Relaxed structures from a DFT study of these cases:
- tetraisopropoxohafnium adsorbed on AlN(0001), with NH2 on three in four of the top Al atoms and NH3 on the rest
- the reaction N-H* + Hf(OiPr)4 → N-Hf(OiPr)3* + iPrOH (Hf(OiPr)4 = tetraisopropoxohafnium) on AlN(0001), with NH2 on three in four of the top Al atoms and NH3 on the rest

They can include metastable forms and reference structures, such as a clean host or a free molecule. Learned potentials proposed many of the starting structures, and made any amorphous part.

A slab (Al48C12H64HfN60O4), relaxed in r2SCAN+rVV10 with the first 57 atoms held:
189
Lattice="10.7517 0 0 -5.3759 9.3113 0 0 0 35" pbc="T T F"
H 1.787 0.009 6
H -0.886 1.552 6
H 1.786 3.095 6
H 7.163 3.113 6
H 4.49 4.656 6
H 1.787 6.216 6
H 7.163 6.199 6
H -0.885 7.759 6
H 1.787 9.303 6
N 7.169 0.002 7.022
N 4.48 1.552 7.023
N 9.854 1.552 7.022
N 1.793 3.106 7.022
N 7.169 3.103 7.022
N -0.896 4.656 7.023
N 4.478 4.656 7.022
N -3.583 6.209 7.023
N 1.793 6.206 7.022
N -0.897 7.76 7.023
N 4.48 7.759 7.023
N -3.583 9.31 7.023
Al 3.621 0.063 7.587
Al 0.896 1.552 7.617
Al 6.199 1.552 7.587
Al 3.62 3.04 7.587
Al -1.755 3.167 7.587
Al 0.823 4.656 7.587
Al 6.272 4.656 7.617
Al -1.755 6.144 7.587
Al 3.62 6.271 7.587
Al 0.896 7.76 7.617
Al 6.199 7.759 7.587
Al 3.621 9.248 7.587
N 3.584 0 9.482
N 8.96 0 9.482
N 0.896 1.552 9.482
N 6.272 1.552 9.482
N -1.792 3.104 9.482
N 3.584 3.104 9.482
N 0.896 4.656 9.482
N 6.272 4.656 9.482
N -1.792 6.208 9.482
N 3.584 6.208 9.482
N -4.48 7.759 9.482
N 0.896 7.759 9.482
Al 1.792 0 10.07
Al 7.168 0 10.07
Al -0.896 1.552 10.07
Al 4.48 1.552 10.07
Al 1.792 3.104 10.07
Al 7.168 3.104 10.07
Al -0.896 4.656 10.07
Al 4.48 4.656 10.07
Al -3.584 6.208 10.07
Al 1.792 6.208 10.07
Al -0.896 7.759 10.07
Al 4.48 7.759 10.07
N 1.791 0.004 11.946
N 1.79 3.102 11.948
N 7.162 6.204 11.947
N -0.888 7.758 11.946
N -0.893 1.548 11.951
N 4.484 1.554 11.958
N 7.163 3.107 11.951
N -0.897 4.656 11.953
N 4.482 4.656 11.953
N 1.792 6.213 11.954
N 4.478 7.76 11.96
N 1.791 9.308 11.951
Al 8.953 0.002 12.573
Al 6.281 1.549 12.569
Al 0.897 1.554 12.577
Al 3.58 3.108 12.566
Al 8.956 3.098 12.555
Al 0.9 4.657 12.559
Al 6.27 4.656 12.585
Al -1.797 6.213 12.552
Al 3.584 6.203 12.571
Al -4.476 7.762 12.56
Al 0.899 7.763 12.584
Al -1.792 9.306 12.552
N 3.578 3.1 14.45
N 8.957 3.099 14.43
N 0.895 4.66 14.438
N -1.799 6.216 14.427
N -4.474 7.767 14.438
N -1.788 9.303 14.426
N 8.947 0 14.462
N 6.284 1.545 14.458
N 0.9 1.556 14.452
N 6.27 4.657 14.464
N 3.589 6.202 14.461
N 0.901 7.766 14.467
Al 4.486 1.543 14.972
Al -0.904 4.658 14.962
Al 4.484 7.759 14.997
Al 1.802 0.01 15.056
Al 7.159 0.003 15.114
Al -0.894 1.556 15.066
Al 1.782 3.107 15.08
Al 7.178 3.107 15.087
Al 4.483 4.642 15.087
Al -3.586 6.212 15.067
Al 1.795 6.207 15.073
Al -0.891 7.756 15.06
N 1.907 0.109 16.914
N -0.781 1.491 16.907
N 4.451 1.531 16.899
N 1.644 3.201 16.925
N 7.227 3.224 16.925
N 4.528 4.514 16.935
N -0.984 4.698 16.892
N 1.833 6.245 16.901
N 7.086 6.253 16.931
N -0.861 7.679 16.914
N 4.67 7.829 16.927
N 1.915 9.238 17.044
H 1.998 8.209 17.114
H 8.253 0.249 17.159
H 3.554 1.077 17.17
H -0.014 2.11 17.181
H 4.488 2.507 17.221
H -1.879 4.244 17.161
H -0.961 5.685 17.199
H 5.526 7.276 17.164
H 4.828 8.828 17.158
H 1.117 0.621 17.293
H 6.317 3.51 17.28
H 1.775 4.144 17.28
H -0.194 4.176 17.278
H 7.101 5.301 17.291
H 5.208 1.019 17.354
H 3.65 4.376 17.414
H -2.857 6.685 17.365
H -0.043 8.085 17.35
H -1.617 8.189 17.355
H -3.513 8.523 17.383
H 9.217 1.724 17.539
H 7.512 2.455 17.517
H 5.081 5.178 17.461
H 2.639 6.024 17.459
H 1.049 6.42 17.511
H 3.897 7.529 17.519
H 2.071 2.538 17.556
H -1.31 3.283 19.122
H -2.118 9.292 19.067
H 4.023 6.008 19.2
O 2.872 7.684 19.338
O 5.268 0.093 19.356
O 8.198 1.698 19.371
Hf 7.205 0.029 19.602
H 3.835 2.279 19.74
H 0.037 1.316 19.77
C 3.967 0.13 19.893
C 9.089 2.635 19.936
H 1.774 5.347 19.947
C 3.523 6.61 19.978
H -1.41 7.349 20.402
H 5.323 7.733 20.354
C 3.691 1.5 20.494
C -0.459 1.922 20.532
H 7.486 3.961 20.494
C 2.504 5.718 20.672
H 2.664 1.564 20.862
H 0.262 2.641 20.929
C 8.367 3.505 20.95
C 4.604 7.13 20.913
C -1.597 8.309 20.89
H 2.988 4.859 21.144
H 9.973 1.263 21.345
H 4.375 1.696 21.322
H -1.73 4.3 21.314
H -2.614 8.303 21.289
H 1.97 6.287 21.436
H 5.141 6.307 21.391
O 7.217 0.003 21.533
H 4.159 7.76 21.686
H -0.893 8.417 21.719
H 8.049 2.9 21.801
H 6.282 2.095 22.849
C 7.343 0.207 22.915
H 8.33 0.661 23.103
H 5.282 0.71 23.31
H 2.69 7.517 23.338
C 6.27 1.163 23.416
H 0.935 7.709 23.459
C 1.896 8.191 23.656
H 6.429 1.398 24.471
H 1.989 8.347 24.733

A slab (Al48C12H64HfN60O4), relaxed in r2SCAN+rVV10 with the first 57 atoms held:
189
Lattice="10.7517 0 0 -5.3759 9.3113 0 0 0 35" pbc="T T F"
H 1.787 0.009 6
H -0.886 1.552 6
H 1.786 3.095 6
H 7.163 3.113 6
H 4.49 4.656 6
H 1.787 6.216 6
H 7.163 6.199 6
H -0.885 7.759 6
H 1.787 9.303 6
N 7.169 0.002 7.022
N 4.48 1.552 7.023
N 9.854 1.552 7.022
N 1.793 3.106 7.022
N 7.169 3.103 7.022
N -0.896 4.656 7.023
N 4.478 4.656 7.022
N -3.583 6.209 7.023
N 1.793 6.206 7.022
N -0.897 7.76 7.023
N 4.48 7.759 7.023
N -3.583 9.31 7.023
Al 3.621 0.063 7.587
Al 0.896 1.552 7.617
Al 6.199 1.552 7.587
Al 3.62 3.04 7.587
Al -1.755 3.167 7.587
Al 0.823 4.656 7.587
Al 6.272 4.656 7.617
Al -1.755 6.144 7.587
Al 3.62 6.271 7.587
Al 0.896 7.76 7.617
Al 6.199 7.759 7.587
Al 3.621 9.248 7.587
N 3.584 0 9.482
N 8.96 0 9.482
N 0.896 1.552 9.482
N 6.272 1.552 9.482
N -1.792 3.104 9.482
N 3.584 3.104 9.482
N 0.896 4.656 9.482
N 6.272 4.656 9.482
N -1.792 6.208 9.482
N 3.584 6.208 9.482
N -4.48 7.759 9.482
N 0.896 7.759 9.482
Al 1.792 0 10.07
Al 7.168 0 10.07
Al -0.896 1.552 10.07
Al 4.48 1.552 10.07
Al 1.792 3.104 10.07
Al 7.168 3.104 10.07
Al -0.896 4.656 10.07
Al 4.48 4.656 10.07
Al -3.584 6.208 10.07
Al 1.792 6.208 10.07
Al -0.896 7.759 10.07
Al 4.48 7.759 10.07
N 1.791 0.005 11.946
N 1.791 3.102 11.948
N 7.162 6.204 11.947
N -0.888 7.759 11.946
N -0.893 1.548 11.951
N 4.483 1.554 11.958
N 7.163 3.107 11.951
N -0.896 4.656 11.952
N 4.482 4.656 11.953
N 1.793 6.213 11.954
N 4.478 7.76 11.96
N 1.791 9.309 11.95
Al 8.953 0.003 12.573
Al 6.28 1.549 12.569
Al 0.897 1.554 12.577
Al 3.58 3.107 12.567
Al 8.956 3.098 12.555
Al 0.9 4.657 12.559
Al 6.27 4.656 12.585
Al -1.797 6.213 12.552
Al 3.584 6.203 12.572
Al -4.475 7.762 12.56
Al 0.9 7.763 12.583
Al -1.792 9.307 12.553
N 8.958 3.099 14.429
N 0.895 4.661 14.439
N -1.799 6.216 14.426
N -4.473 7.768 14.438
N -1.787 9.304 14.426
N 8.947 0.001 14.462
N 6.283 1.545 14.458
N 0.899 1.556 14.453
N 3.578 3.1 14.452
N 6.269 4.658 14.465
N 3.589 6.201 14.462
N 0.903 7.766 14.465
Al 4.486 1.543 14.977
Al -0.904 4.658 14.961
Al 4.484 7.759 14.996
Al 1.803 0.012 15.058
Al 7.159 0.004 15.114
Al -0.895 1.556 15.067
Al 1.781 3.108 15.081
Al 7.178 3.108 15.085
Al 4.483 4.642 15.09
Al -3.586 6.213 15.068
Al 1.795 6.207 15.075
Al -0.889 7.755 15.055
N 1.909 0.108 16.916
N -0.787 1.493 16.91
N 4.457 1.523 16.907
N 1.642 3.2 16.926
N 7.226 3.227 16.921
N 4.526 4.511 16.938
N -0.986 4.7 16.89
N 1.833 6.248 16.904
N 7.085 6.257 16.934
N -0.861 7.675 16.908
N 4.669 7.833 16.925
N 1.909 9.24 17.044
H 1.995 8.21 17.113
H 8.246 0.255 17.161
H 3.566 1.063 17.184
H -0.018 2.109 17.185
H 4.494 2.497 17.236
H -1.883 4.248 17.157
H -0.963 5.688 17.196
H 5.525 7.282 17.166
H 4.824 8.832 17.156
H 1.122 0.623 17.3
H 5.224 1.013 17.347
H 6.316 3.519 17.271
H 1.773 4.139 17.287
H -0.199 4.176 17.279
H 7.093 5.304 17.293
H -0.046 8.083 17.35
H -1.622 8.188 17.336
H 3.648 4.37 17.416
H -2.855 6.681 17.371
H -3.52 8.518 17.377
H 9.207 1.738 17.533
H 7.503 2.461 17.521
H 5.073 5.181 17.463
H 2.635 6.019 17.464
H 1.045 6.419 17.511
H 3.896 7.534 17.517
H 2.068 2.532 17.553
H -1.428 3.353 19.102
H -2.09 9.011 19.073
H 4.072 6.032 19.206
O 2.912 7.704 19.331
O 5.268 0.035 19.381
O 8.144 1.724 19.363
Hf 7.208 0.024 19.607
H -0.006 1.441 19.745
H 3.579 2.016 19.838
C 9.001 2.695 19.92
C -1.405 9.206 19.909
C 3.604 6.662 19.982
H 1.862 5.398 20.089
H 5.408 7.818 20.217
H -1.16 7.108 20.322
C -0.517 2.029 20.511
H 7.361 3.977 20.471
C 3.53 1.197 20.561
C 2.63 5.793 20.761
C 4.726 7.232 20.838
H 2.502 1.119 20.925
H 0.181 2.775 20.899
C 8.251 3.543 20.933
C -1.459 8.015 20.854
H 3.141 4.951 21.233
H -2.469 7.868 21.245
H 9.948 1.36 21.328
H -1.869 4.356 21.3
H 5.296 6.435 21.322
H 4.182 1.443 21.401
O 7.26 0 21.537
H 2.138 6.386 21.534
H 4.311 7.889 21.606
H -0.773 8.167 21.691
H 7.941 2.932 21.783
H 6.118 2.024 22.782
C 7.38 0.27 22.909
H 8.313 0.836 23.065
H 5.282 0.559 23.317
C 6.214 1.123 23.389
H 2.949 7.689 23.389
H 1.186 7.692 23.541
C 2.091 8.284 23.7
H 6.357 1.42 24.43
H 2.184 8.491 24.768

A slab (Al48C12H64HfN60O4), relaxed in r2SCAN+rVV10 with the first 57 atoms held:
189
Lattice="10.7517 0 0 -5.3759 9.3113 0 0 0 35" pbc="T T F"
H 1.787 0.009 6
H -0.886 1.552 6
H 1.786 3.095 6
H 7.163 3.113 6
H 4.49 4.656 6
H 1.787 6.216 6
H 7.163 6.199 6
H -0.885 7.759 6
H 1.787 9.303 6
N 7.169 0.002 7.022
N 4.48 1.552 7.023
N 9.854 1.552 7.022
N 1.793 3.106 7.022
N 7.169 3.103 7.022
N -0.896 4.656 7.023
N 4.478 4.656 7.022
N -3.583 6.209 7.023
N 1.793 6.206 7.022
N -0.897 7.76 7.023
N 4.48 7.759 7.023
N -3.583 9.31 7.023
Al 3.621 0.063 7.587
Al 0.896 1.552 7.617
Al 6.199 1.552 7.587
Al 3.62 3.04 7.587
Al -1.755 3.167 7.587
Al 0.823 4.656 7.587
Al 6.272 4.656 7.617
Al -1.755 6.144 7.587
Al 3.62 6.271 7.587
Al 0.896 7.76 7.617
Al 6.199 7.759 7.587
Al 3.621 9.248 7.587
N 3.584 0 9.482
N 8.96 0 9.482
N 0.896 1.552 9.482
N 6.272 1.552 9.482
N -1.792 3.104 9.482
N 3.584 3.104 9.482
N 0.896 4.656 9.482
N 6.272 4.656 9.482
N -1.792 6.208 9.482
N 3.584 6.208 9.482
N -4.48 7.759 9.482
N 0.896 7.759 9.482
Al 1.792 0 10.07
Al 7.168 0 10.07
Al -0.896 1.552 10.07
Al 4.48 1.552 10.07
Al 1.792 3.104 10.07
Al 7.168 3.104 10.07
Al -0.896 4.656 10.07
Al 4.48 4.656 10.07
Al -3.584 6.208 10.07
Al 1.792 6.208 10.07
Al -0.896 7.759 10.07
Al 4.48 7.759 10.07
N 1.789 0.006 11.943
N 1.792 6.213 11.95
N 7.165 6.202 11.945
N -0.886 7.76 11.949
N -0.894 1.549 11.952
N 4.482 1.555 11.956
N 1.786 3.104 11.95
N 7.167 3.106 11.951
N -0.893 4.654 11.958
N 4.483 4.656 11.951
N 4.476 7.757 11.958
N 1.788 9.308 11.954
Al -1.795 9.308 12.549
Al 8.954 0.002 12.568
Al 0.896 1.553 12.577
Al 6.278 1.554 12.571
Al 3.577 3.109 12.561
Al 8.959 3.099 12.565
Al 0.904 4.663 12.57
Al 6.271 4.653 12.581
Al -1.794 6.212 12.551
Al 3.579 6.2 12.57
Al -4.475 7.76 12.551
Al 0.902 7.757 12.59
N -1.786 3.1 14.449
N 3.569 3.106 14.439
N -1.796 6.215 14.425
N -4.474 7.76 14.424
N -1.799 9.308 14.421
N 0.896 1.552 14.453
N 6.273 1.558 14.46
N 0.907 4.676 14.458
N 6.272 4.65 14.458
N 3.58 6.196 14.459
N 0.907 7.753 14.476
N 3.576 9.305 14.452
Al 4.468 1.549 14.971
Al -0.898 4.668 14.972
Al 4.488 7.752 14.972
Al 7.159 0.002 15.097
Al -0.89 1.542 15.071
Al 1.779 3.105 15.073
Al 7.178 3.11 15.093
Al 4.484 4.638 15.082
Al 1.808 6.219 15.116
Al 7.165 6.208 15.053
Al -0.902 7.764 15.055
Al -3.582 9.31 15.064
N 7.029 0.04 16.938
N 1.821 0.059 16.928
N 9.861 1.374 16.91
N 4.378 1.546 16.903
N 1.601 3.093 16.915
N 7.279 3.208 16.944
N 4.572 4.494 16.917
N -0.935 4.69 16.908
N 7.102 6.23 16.914
N -0.859 7.726 16.902
N 4.577 7.682 16.895
N 1.745 6.189 17.049
H 5.446 7.162 17.147
H 0.927 0.451 17.228
H 3.48 1.106 17.181
H 4.438 2.533 17.209
H -1.828 4.277 17.211
H 1.533 5.202 17.202
H 7.168 5.27 17.25
H 0.843 6.646 17.224
H -0.053 8.277 17.203
H 5.152 1 17.284
H 8.99 1.039 17.298
H 1.606 2.15 17.287
H -0.144 4.124 17.252
H 5.292 5.069 17.339
H -0.87 5.655 17.261
H -2.843 6.684 17.326
H 3.776 7.239 17.346
H 4.651 8.638 17.253
H 7.092 0.953 17.37
H 7.917 2.611 17.45
H -1.638 8.155 17.386
H -3.524 8.469 17.391
H -0.488 2.074 17.517
H 6.42 3.318 17.468
H 2.223 3.596 17.535
H 3.762 4.641 17.506
H 2.052 8.677 17.583
H 9.406 0.272 19.131
H 3.161 2.461 19.105
H -1.919 6.501 19.079
O 2.798 4.449 19.347
O 2.94 7.874 19.308
O 0.028 6.174 19.544
H 5.264 3.591 19.728
Hf 1.961 6.2 19.666
C 3.153 3.205 19.915
C 3.618 8.946 19.926
C -1.28 6.451 19.97
H -0.965 8.582 19.978
H 7.207 0.83 20.096
H 5.456 7.84 20.122
H -1.76 4.376 20.294
H 1.127 2.703 20.449
C 4.554 3.284 20.5
C 8.016 0.471 20.738
C -1.332 7.807 20.657
C -1.789 5.318 20.848
C 4.789 8.435 20.751
H 4.866 2.315 20.898
C 2.107 2.767 20.928
H -2.353 8.06 20.953
H 8.512 1.336 21.185
H -2.819 5.501 21.162
H 5.361 9.267 21.17
H 2.355 1.787 21.343
H 4.584 4.019 21.307
H -0.698 7.806 21.547
H 2.2 9.18 21.537
O 2.16 6.259 21.579
H 4.43 7.808 21.57
H 2.044 3.491 21.743
H -1.161 5.215 21.737
H 4.413 5.95 22.946
C 2.308 6.462 22.959
H 2.494 7.535 23.128
H 0.182 6.647 23.311
H 3.337 4.61 23.368
H 0.821 5.011 23.529
C 3.504 5.682 23.486
C 1.03 6.073 23.685
H 3.66 5.891 24.547
H 1.124 6.253 24.758

A slab (Al48C12H64HfN60O4), relaxed in r2SCAN+rVV10 with the first 57 atoms held:
189
Lattice="10.7517 0 0 -5.3759 9.3113 0 0 0 35" pbc="T T F"
H 1.787 0.009 6
H -0.886 1.552 6
H 1.786 3.095 6
H 7.163 3.113 6
H 4.49 4.656 6
H 1.787 6.216 6
H 7.163 6.199 6
H -0.885 7.759 6
H 1.787 9.303 6
N 7.169 0.002 7.022
N 4.48 1.552 7.023
N 9.854 1.552 7.022
N 1.793 3.106 7.022
N 7.169 3.103 7.022
N -0.896 4.656 7.023
N 4.478 4.656 7.022
N -3.583 6.209 7.023
N 1.793 6.206 7.022
N -0.897 7.76 7.023
N 4.48 7.759 7.023
N -3.583 9.31 7.023
Al 3.621 0.063 7.587
Al 0.896 1.552 7.617
Al 6.199 1.552 7.587
Al 3.62 3.04 7.587
Al -1.755 3.167 7.587
Al 0.823 4.656 7.587
Al 6.272 4.656 7.617
Al -1.755 6.144 7.587
Al 3.62 6.271 7.587
Al 0.896 7.76 7.617
Al 6.199 7.759 7.587
Al 3.621 9.248 7.587
N 3.584 0 9.482
N 8.96 0 9.482
N 0.896 1.552 9.482
N 6.272 1.552 9.482
N -1.792 3.104 9.482
N 3.584 3.104 9.482
N 0.896 4.656 9.482
N 6.272 4.656 9.482
N -1.792 6.208 9.482
N 3.584 6.208 9.482
N -4.48 7.759 9.482
N 0.896 7.759 9.482
Al 1.792 0 10.07
Al 7.168 0 10.07
Al -0.896 1.552 10.07
Al 4.48 1.552 10.07
Al 1.792 3.104 10.07
Al 7.168 3.104 10.07
Al -0.896 4.656 10.07
Al 4.48 4.656 10.07
Al -3.584 6.208 10.07
Al 1.792 6.208 10.07
Al -0.896 7.759 10.07
Al 4.48 7.759 10.07
N 1.79 0.009 11.946
N 7.168 3.109 11.949
N 7.163 6.204 11.944
N -0.89 7.758 11.945
N 1.787 9.31 11.949
N -0.89 1.549 11.951
N 4.48 1.557 11.96
N 1.788 3.102 11.955
N 4.482 4.648 11.953
N -0.891 4.654 11.957
N 1.792 6.21 11.952
N 4.479 7.758 11.957
Al 8.953 0.004 12.56
Al 0.896 1.555 12.586
Al 6.279 1.557 12.565
Al 3.574 3.106 12.578
Al 8.96 3.098 12.562
Al 0.903 4.657 12.573
Al 6.27 4.656 12.581
Al -1.797 6.21 12.551
Al 3.585 6.198 12.563
Al -4.471 7.764 12.553
Al 0.898 7.759 12.579
Al -1.792 9.307 12.553
N 6.279 1.565 14.449
N -1.784 3.096 14.44
N -1.801 6.208 14.423
N 3.595 6.192 14.442
N -4.466 7.772 14.428
N -1.788 9.303 14.425
N 3.57 9.307 14.44
N 0.894 1.556 14.471
N 3.557 3.096 14.475
N 0.904 4.663 14.467
N 6.269 4.659 14.458
N 0.9 7.759 14.456
Al 4.483 1.544 14.975
Al -0.899 4.657 14.971
Al -0.895 7.751 15.049
Al 4.487 7.755 14.953
Al 1.802 0.006 15.074
Al 7.159 0.004 15.086
Al 9.849 1.537 15.082
Al 1.759 3.1 15.108
Al 7.181 3.118 15.082
Al 4.483 4.636 15.093
Al 1.811 6.227 15.083
Al 7.162 6.215 15.062
N 7.022 0.036 16.935
N 1.946 0.077 16.929
N 4.486 1.411 16.905
N 9.898 1.406 16.909
N 7.322 3.23 16.923
N 4.584 4.538 16.919
N -0.953 4.772 16.89
N 1.992 6.336 16.921
N 7.067 6.253 16.928
N -0.865 7.634 16.905
N 4.594 7.791 16.875
N 1.709 3.158 17.033
H -0.947 5.794 17.117
H 4.722 8.789 17.116
H 5.304 0.824 17.154
H 3.606 0.92 17.187
H 1.934 4.143 17.189
H -1.852 4.363 17.185
H 5.421 7.235 17.168
H -0.005 8.055 17.248
H 2.543 2.651 17.316
H 7.122 5.288 17.252
H 2.756 5.787 17.301
H 3.73 7.433 17.284
H 1.267 0.7 17.351
H 4.572 2.313 17.371
H 7.976 2.634 17.407
H 6.459 3.32 17.443
H -0.212 4.322 17.422
H 5.23 5.151 17.399
H -2.892 6.701 17.375
H -1.602 8.165 17.356
H -3.575 8.504 17.403
H 1.949 8.514 17.427
H 7.268 0.863 17.457
H 9.114 1.128 17.476
H -0.22 1.965 17.463
H 3.917 4.201 17.598
H 1.213 6.277 17.561
H 5.331 8.923 19.022
H -0.374 6.517 19.054
H 5.525 3.277 19.199
O 3.501 3.176 19.381
O 0.542 4.735 19.411
O 0.643 1.429 19.594
Hf 1.569 3.116 19.78
H 4.7 5.504 19.85
C 0.232 0.133 19.946
C -0.038 5.922 19.914
H -3.142 8.65 19.906
C 4.764 3.348 19.992
H 1.846 6.964 20.005
H -1.988 5.04 20.152
H 8.944 0.729 20.319
H 4.919 1.264 20.523
C 4.866 4.735 20.61
C -3.996 8.682 20.589
C 1.008 6.729 20.667
C 9.752 0.203 20.834
C -1.258 5.587 20.755
H -4.293 7.656 20.821
C 5.026 2.241 20.999
H 5.854 4.894 21.047
H 0.588 7.668 21.037
H -1.735 6.497 21.13
H 4.025 8.513 21.093
H 6.036 2.319 21.408
H 4.113 4.851 21.394
H 1.393 6.157 21.515
H -3.686 9.173 21.513
H -0.972 4.964 21.606
O 1.705 3.239 21.689
H 9.981 0.744 21.755
H 4.311 2.307 21.821
H 2.776 1.252 23.091
C 1.912 3.239 23.077
H 2.874 3.739 23.273
H 1.041 1.302 23.434
H 0.764 5.046 23.409
C 1.992 1.814 23.6
H -0.158 3.544 23.579
C 0.807 4.019 23.772
H 2.205 1.809 24.671
H 0.972 4.041 24.851

A slab (Al48C12H64HfN60O4), relaxed in r2SCAN+rVV10 with the first 57 atoms held:
189
Lattice="10.7517 0 0 -5.3759 9.3113 0 0 0 35" pbc="T T F"
H 1.787 0.009 6
H -0.886 1.552 6
H 1.786 3.095 6
H 7.163 3.113 6
H 4.49 4.656 6
H 1.787 6.216 6
H 7.163 6.199 6
H -0.885 7.759 6
H 1.787 9.303 6
N 7.169 0.002 7.022
N 4.48 1.552 7.023
N 9.854 1.552 7.022
N 1.793 3.106 7.022
N 7.169 3.103 7.022
N -0.896 4.656 7.023
N 4.478 4.656 7.022
N -3.583 6.209 7.023
N 1.793 6.206 7.022
N -0.897 7.76 7.023
N 4.48 7.759 7.023
N -3.583 9.31 7.023
Al 3.621 0.063 7.587
Al 0.896 1.552 7.617
Al 6.199 1.552 7.587
Al 3.62 3.04 7.587
Al -1.755 3.167 7.587
Al 0.823 4.656 7.587
Al 6.272 4.656 7.617
Al -1.755 6.144 7.587
Al 3.62 6.271 7.587
Al 0.896 7.76 7.617
Al 6.199 7.759 7.587
Al 3.621 9.248 7.587
N 3.584 0 9.482
N 8.96 0 9.482
N 0.896 1.552 9.482
N 6.272 1.552 9.482
N -1.792 3.104 9.482
N 3.584 3.104 9.482
N 0.896 4.656 9.482
N 6.272 4.656 9.482
N -1.792 6.208 9.482
N 3.584 6.208 9.482
N -4.48 7.759 9.482
N 0.896 7.759 9.482
Al 1.792 0 10.07
Al 7.168 0 10.07
Al -0.896 1.552 10.07
Al 4.48 1.552 10.07
Al 1.792 3.104 10.07
Al 7.168 3.104 10.07
Al -0.896 4.656 10.07
Al 4.48 4.656 10.07
Al -3.584 6.208 10.07
Al 1.792 6.208 10.07
Al -0.896 7.759 10.07
Al 4.48 7.759 10.07
N 1.791 0.006 11.948
N -0.889 1.553 11.946
N 7.165 3.11 11.947
N 7.164 6.204 11.948
N -0.89 7.757 11.948
N 1.789 9.305 11.947
N 4.478 1.553 11.958
N 1.789 3.103 11.954
N -0.894 4.657 11.957
N 4.482 4.654 11.953
N 1.792 6.21 11.954
N 4.48 7.757 11.957
Al 8.957 0.006 12.553
Al 0.898 1.554 12.583
Al 6.278 1.552 12.554
Al 3.579 3.108 12.571
Al 8.957 3.099 12.555
Al 0.901 4.658 12.572
Al 6.27 4.657 12.584
Al -1.797 6.212 12.56
Al 3.584 6.201 12.57
Al -4.472 7.762 12.559
Al 0.896 7.757 12.584
Al -1.793 9.303 12.559
N 8.958 0.008 14.428
N 6.28 1.55 14.429
N 8.954 3.098 14.43
N -1.802 6.212 14.438
N -4.47 7.768 14.438
N -1.79 9.298 14.437
N 0.899 1.555 14.464
N 3.577 3.102 14.459
N 0.897 4.664 14.461
N 6.268 4.657 14.465
N 3.591 6.203 14.458
N 0.896 7.755 14.465
Al 4.487 1.543 14.967
Al -0.908 4.653 14.973
Al 4.484 7.772 14.967
Al 1.8 0.009 15.073
Al 7.17 0.002 15.067
Al 9.853 1.552 15.07
Al 1.781 3.106 15.095
Al 7.169 3.101 15.071
Al 4.483 4.645 15.096
Al 1.801 6.216 15.092
Al 7.159 6.21 15.073
Al -0.894 7.749 15.078
N 7.115 0.003 16.928
N 1.886 0.092 16.934
N 4.529 1.456 16.895
N 9.88 1.5 16.932
N 1.654 3.146 16.942
N 7.197 3.151 16.933
N 4.514 4.515 16.944
N -1.005 4.658 16.904
N 7.057 6.242 16.934
N 1.914 6.309 16.939
N -0.864 7.636 16.941
N 4.536 7.845 16.898
H 5.376 0.92 17.166
H 3.667 0.981 17.217
H -0.069 2.052 17.236
H 6.315 3.569 17.232
H -1.891 4.194 17.184
H -0.985 5.643 17.221
H 5.377 7.33 17.208
H 1.825 8.342 17.23
H 4.581 8.844 17.181
H 1.086 0.564 17.341
H 4.593 2.396 17.289
H -0.219 4.138 17.298
H 7.014 5.311 17.335
H 3.686 7.425 17.281
H -0.025 8.051 17.331
H 7.9 0.46 17.378
H 9.095 1.96 17.379
H 7.197 2.245 17.388
H 1.782 4.034 17.405
H 3.689 4.165 17.411
H 2.622 5.745 17.387
H -2.884 6.654 17.385
H -1.611 8.132 17.415
H -3.501 8.494 17.382
H 2.034 2.408 17.521
H 4.957 5.208 17.533
H 1.092 6.328 17.527
H 5.557 0.152 19.129
H 6.236 7.737 19.064
H 0.061 5.848 19.417
H 0.834 4.257 19.641
H -2.262 4.706 19.58
H 9.895 0.116 19.656
H 5.513 2.57 19.683
H 3.877 1.883 19.778
H -1.48 3.133 19.839
H 4.029 6.868 19.801
H 0.761 0.687 20.088
C 5.934 7.851 20.112
C 5.453 0.461 20.177
C 4.874 1.866 20.226
C 0.428 5.132 20.159
H 7.524 1.058 20.316
C -1.84 4.038 20.337
H 5.354 5.778 20.265
C 5.374 9.25 20.314
C 4.918 6.766 20.432
H 1.232 5.609 20.723
C 6.826 0.387 20.823
H 1.844 8.682 20.764
O -0.802 8.872 20.805
O -3.67 7.674 20.9
H 8.113 3.76 21.027
C -0.715 4.738 21.084
H 4.79 2.205 21.261
H 10.426 0.07 21.35
H 4.607 6.835 21.477
O -1.209 5.883 21.73
Hf -1.95 7.669 21.751
H 6.767 0.678 21.875
H -0.326 4.058 21.856
H 2.379 1.389 23.221
O -2.128 8.222 23.587
H 4.09 1.443 23.683
C 3.077 1.257 24.051
C -2.39 9.155 24.607
H 2.845 1.999 24.817
H -3.415 8.981 24.966
H -0.398 9.101 25.42
C -1.423 8.931 25.757
H -1.5 7.908 26.124
H 3.74 0.303 26.582
